Relaxed crystal structures

Cu2HfBr6 (R-3), relaxed in r2SCAN+D4:
{"group": "R-3", "cell": {"a": 6.68, "c": 18.942}, "sites": [["Cu", "6c", 0, 0, 0.2601], ["Hf", "3a", 0, 0, 0], ["Br", "18f", 0.0148, 0.3242, 0.0817]]}

Lu2HfO4I2 (I4/mmm), relaxed in r2SCAN+D4:
{"group": "I4/mmm", "cell": {"a": 3.722, "c": 23.945}, "sites": [["Lu", "4e", 0, 0, 0.4015], ["Hf", "2a", 0, 0, 0], ["O", "8g", 0, 0.5, 0.0517], ["I", "4e", 0, 0, 0.178]]}

Sc2HfO4I2 (P-3m1), relaxed in r2SCAN+D4:
{"group": "P-3m1", "cell": {"a": 3.67, "c": 13.218}, "sites": [["Hf", "1a", 0, 0, 0], ["O", "2d", "1/3", "2/3", 0.0491], ["O", "2c", 0, 0, 0.1649], ["Sc", "2d", "1/3", "2/3", 0.2036], ["I", "2d", "1/3", "2/3", 0.6386]]}

Lu2HfO4I2 (P-3m1), relaxed in r2SCAN+D4:
{"group": "P-3m1", "cell": {"a": 3.76, "c": 13.457}, "sites": [["Hf", "1a", 0, 0, 0], ["O", "2d", "1/3", "2/3", 0.0448], ["O", "2c", 0, 0, 0.1617], ["Lu", "2d", "1/3", "2/3", 0.2042], ["I", "2d", "1/3", "2/3", 0.6358]]}
